Relaxed point defects in WSi3Mo (P4/nmm)

Each is one defect in a periodic cell, named by the atoms that it adds and removes. Nearby atoms may have rearranged, and its site needn't be the most stable one. Unless it was free, the lattice is the bulk crystal's, which may come from another functional.

One interstitial H atom (HMo4Si12W4), relaxed in r2SCAN with the lattice free:
21
Lattice="-3.1872 -3.1872 0 -3.1872 0 13.5427 0 0.0001 -27.0854" pbc="T T T"
Si -0.846 -0.799 -24.899
Si -2.427 -2.4 -23.533
Mo -0.837 -0.799 -22.243
Si -2.427 -2.394 -20.953
Si -0.835 -0.799 -19.613
Mo -2.427 -2.396 -18.323
Si -0.841 -0.799 -17.033
Si -2.427 -2.405 -15.668
W -0.874 -0.799 -14.434
W -5.614 -2.434 -12.59
W -2.427 -2.352 -12.59
Si -0.821 -0.799 -11.356
Si -2.427 -2.385 -9.991
Mo -0.83 -0.799 -8.701
Si -2.427 -2.391 -7.411
Si -0.832 -0.799 -6.07
Mo -2.427 -2.389 -4.78
Si -0.826 -0.799 -3.49
Si -2.427 -2.38 -2.125
H -2.427 -0.799 0.031
W -3.98 -0.799 12.652
